Relaxed structures: P-6m2 ZrTe(10-10) on Fm-3m NbN(100)

5 cells of ZrTe(10-10) on 8 of NbN(100), with [1-21-6] along [001]; the film is strained by +4.1% and +1.7% in the plane and −2.4% along its normal. The learned potential PET-MAD placed the film on the substrate, for up to three pairs of terminations. DFT then relaxed up to 6 Å on each side of the interface, with the rest of the substrate held and the rest of the film rigid, and the same atoms of each slab alone.

The interface (48 N, 48 Nb, 20 Te and 20 Zr atoms), relaxed in r2SCAN+rVV10:
136
Lattice="6.2286 6.2286 0 -6.2286 6.2286 0 0 0 38.4" pbc="T T F"
N -3.106 3.116 6.976
N 0.008 3.116 6.976
N -6.221 6.23 6.976
N -3.106 6.23 6.976
N 0.008 6.23 6.976
N 3.122 6.23 6.976
N -3.106 9.345 6.976
N 0.008 9.345 6.976
Nb -1.551 1.558 7.251
Nb -4.666 4.672 7.251
Nb -1.551 4.672 7.251
Nb 1.563 4.672 7.251
Nb -4.666 7.786 7.251
Nb -1.551 7.786 7.251
Nb 1.563 7.786 7.251
Nb -1.551 10.9 7.251
Nb 0.001 0.001 9.173
Nb -3.113 3.116 9.173
Nb 0.001 3.116 9.173
Nb 3.115 3.116 9.173
Nb -3.113 6.23 9.173
Nb 0.001 6.23 9.173
Nb 3.115 6.23 9.173
Nb 0.001 9.344 9.173
N -1.556 1.559 9.361
N 1.558 1.559 9.361
N -4.67 4.673 9.361
N -1.556 4.673 9.361
N 1.558 4.673 9.361
N 4.673 4.673 9.361
N -1.556 7.788 9.361
N 1.558 7.788 9.361
N 0 0 11.527
Nb -1.557 1.557 11.527
Nb 1.557 1.557 11.527
N -3.114 3.114 11.527
N 0 3.114 11.527
N 3.114 3.114 11.527
Nb -4.671 4.671 11.527
Nb -1.557 4.671 11.527
Nb 1.557 4.671 11.527
Nb 4.671 4.671 11.527
N -3.114 6.229 11.527
N 0 6.229 11.527
N 3.114 6.229 11.527
Nb -1.557 7.786 11.527
Nb 1.557 7.786 11.527
N 0 9.343 11.527
N -1.39 1.55 13.705
Nb 0.167 3.118 13.711
Nb 2.971 3.142 13.693
N -1.561 4.482 13.656
N -4.501 4.662 13.718
N 4.502 4.699 13.746
N 1.539 4.856 13.659
Nb -2.945 6.216 13.698
Nb -0.187 6.234 13.699
Nb 3.092 6.419 13.688
N -4.659 7.631 13.691
N 1.359 7.794 13.73
Nb 3.096 9.149 13.68
Nb -0.008 9.528 13.682
Nb 0.011 12.268 13.68
N -1.575 7.949 13.754
Nb 1.545 4.523 15.818
Nb -1.582 4.818 15.808
N -0.01 0.157 15.861
Nb 1.546 1.718 15.891
N -0.174 3.123 15.85
N -3.138 3.261 15.854
N 3.101 6.087 15.879
N -3.268 6.247 15.883
N 0.119 6.22 15.886
Nb 4.524 7.783 15.909
N -0.011 9.213 15.873
N -2.973 9.359 15.905
Nb 1.401 10.908 15.946
Nb -1.566 7.687 16.008
Nb 1.649 7.804 15.958
Nb -1.407 10.91 15.976
Nb 0.008 3.096 17.905
Nb 3.094 3.126 18.011
N -1.579 4.621 17.977
N 1.515 4.692 17.954
Nb -6.205 6.214 17.996
Nb -2.999 6.273 17.977
Nb -0.127 6.304 17.981
Nb 3.161 6.336 17.965
Nb 3.092 9.209 17.98
Nb -0.035 9.374 18.034
N -1.484 1.569 18.116
N 1.577 1.579 18.08
N -4.631 4.667 18.136
N 4.643 4.7 18.197
N 1.488 7.745 18.183
N -1.581 7.88 18.253
Te 2.257 4.259 20.96
Te -1.487 5.682 20.951
Te -5.371 6.79 20.974
Te 3.421 8.173 20.967
Te -0.248 9.349 21.023
Zr -0.285 3.122 22.094
Zr 0.987 6.84 22.145
Zr -4.018 4.382 22.164
Zr 4.667 5.602 22.163
Zr -2.78 8.079 22.15
Te -0.917 1.262 24.255
Te 0.332 4.972 24.253
Te -3.406 6.233 24.276
Te 1.578 8.725 24.27
Te -2.155 9.955 24.275
Zr 1.578 2.49 25.265
Zr -2.162 3.744 25.265
Zr 2.823 6.228 25.254
Zr -0.907 7.469 25.265
Zr 0.327 11.217 25.265
Te 2.199 4.36 27.415
Te -1.539 5.606 27.415
Te -5.276 6.851 27.415
Te 3.444 8.097 27.415
Te -0.293 9.343 27.415
Zr -0.289 3.116 28.436
Zr -4.027 4.362 28.436
Zr 4.694 5.608 28.436
Zr 0.956 6.854 28.436
Zr -2.781 8.099 28.436
Zr 2.188 4.334 30.323
Zr -1.549 5.58 30.323
Zr -5.286 6.825 30.323
Zr 3.434 8.071 30.323
Zr -0.303 9.317 30.323
Te -0.298 3.093 31.436
Te -4.035 4.338 31.436
Te 4.685 5.584 31.436
Te 0.948 6.83 31.436
Te -2.789 8.076 31.436

The slab of Fm-3m NbN(100) alone (48 N and 48 Nb atoms), relaxed in r2SCAN+rVV10:
96
Lattice="6.2286 6.2286 0 -6.2286 6.2286 0 0 0 25.6" pbc="T T F"
N -3.106 3.116 7.156
N 0.008 3.116 7.156
N -6.221 6.23 7.156
N -3.106 6.23 7.156
N 0.008 6.23 7.156
N 3.122 6.23 7.156
N -3.106 9.345 7.156
N 0.008 9.345 7.156
Nb -1.551 1.558 7.431
Nb -4.666 4.672 7.431
Nb -1.551 4.672 7.431
Nb 1.563 4.672 7.431
Nb -4.666 7.786 7.431
Nb -1.551 7.786 7.431
Nb 1.563 7.786 7.431
Nb -1.551 10.9 7.431
Nb 0.001 0.001 9.354
Nb -3.113 3.116 9.354
Nb 0.001 3.116 9.354
Nb 3.115 3.116 9.354
Nb -3.113 6.23 9.354
Nb 0.001 6.23 9.354
Nb 3.115 6.23 9.354
Nb 0.001 9.344 9.354
N -1.556 1.559 9.541
N 1.558 1.559 9.541
N -4.67 4.673 9.541
N -1.556 4.673 9.541
N 1.558 4.673 9.541
N 4.673 4.673 9.541
N -1.556 7.788 9.541
N 1.558 7.788 9.541
N 0 0 11.707
Nb -1.557 1.557 11.707
Nb 1.557 1.557 11.707
N -3.114 3.114 11.707
N 0 3.114 11.707
N 3.114 3.114 11.707
Nb -4.671 4.671 11.707
Nb -1.557 4.671 11.707
Nb 1.557 4.671 11.707
Nb 4.671 4.671 11.707
N -3.114 6.229 11.707
N 0 6.229 11.707
N 3.114 6.229 11.707
Nb -1.557 7.786 11.707
Nb 1.557 7.786 11.707
N 0 9.343 11.707
Nb 0 3.302 13.83
Nb 0.002 6.064 13.837
Nb -3.114 6.415 13.831
Nb 3.117 6.411 13.83
Nb -3.112 9.18 13.837
Nb 3.114 9.184 13.836
Nb 0.002 9.524 13.83
Nb 0 12.3 13.836
N -1.404 1.57 13.933
N 1.405 1.571 13.934
N -4.519 4.683 13.933
N -1.71 4.685 13.934
N 1.713 4.68 13.932
N 4.522 4.682 13.934
N -1.402 7.794 13.932
N 1.407 7.795 13.935
N 0.042 3.192 16.052
N -0.053 6.158 16.051
N -3.072 6.306 16.052
N 3.155 6.307 16.052
N -3.168 9.272 16.051
N 3.063 9.27 16.051
N 0.041 9.422 16.052
N -0.052 12.384 16.051
Nb 1.473 1.516 16.17
Nb -1.484 1.603 16.165
Nb -1.641 4.631 16.17
Nb 4.587 4.632 16.17
Nb -4.598 4.717 16.165
Nb 1.629 4.718 16.164
Nb 1.473 7.746 16.171
Nb -1.485 7.833 16.164
Nb 0.011 0.043 18.129
Nb -0.025 3.112 18.132
Nb -3.103 3.157 18.129
Nb 3.126 3.157 18.129
Nb -3.14 6.226 18.132
Nb 3.09 6.226 18.132
Nb 0.012 6.271 18.129
Nb -0.024 9.34 18.132
N 1.558 1.58 18.482
N -1.557 4.694 18.482
N 1.545 4.681 18.479
N 4.673 4.694 18.483
N -1.57 7.795 18.479
N 1.558 7.808 18.483
N 4.658 7.796 18.48
N 1.544 10.91 18.48

The strained slab of P-6m2 ZrTe(10-10) alone (20 Te and 20 Zr atoms), relaxed in r2SCAN+rVV10:
40
Lattice="6.2286 6.2286 0 -6.2286 6.2286 0 0 0 24" pbc="T T F"
Te 2.401 4.296 6.759
Te -1.336 5.542 6.759
Te -5.073 6.788 6.758
Te 3.647 8.033 6.758
Te -0.09 9.279 6.759
Zr -0.091 3.05 7.932
Zr -3.828 4.296 7.932
Zr 4.892 5.542 7.932
Zr 1.155 6.787 7.932
Zr -2.582 8.033 7.932
Te -0.714 1.181 10.074
Te 0.532 4.918 10.075
Te -3.205 6.163 10.074
Te 1.778 8.655 10.074
Te -1.959 9.901 10.074
Zr 1.778 2.426 11.095
Zr -1.959 3.672 11.095
Zr 3.024 6.163 11.095
Zr -0.714 7.409 11.095
Zr 0.532 11.146 11.095
Te 2.398 4.293 13.244
Te -1.339 5.539 13.244
Te -5.076 6.785 13.244
Te 3.644 8.03 13.244
Te -0.093 9.276 13.244
Zr -0.09 3.05 14.265
Zr -3.827 4.295 14.265
Zr 4.893 5.541 14.265
Zr 1.156 6.787 14.265
Zr -2.581 8.033 14.265
Zr 2.388 4.268 16.152
Zr -1.349 5.513 16.152
Zr -5.086 6.759 16.152
Zr 3.634 8.005 16.152
Zr -0.104 9.25 16.152
Te -0.098 3.026 17.265
Te -3.836 4.272 17.265
Te 4.884 5.518 17.265
Te 1.147 6.763 17.265
Te -2.59 8.009 17.265
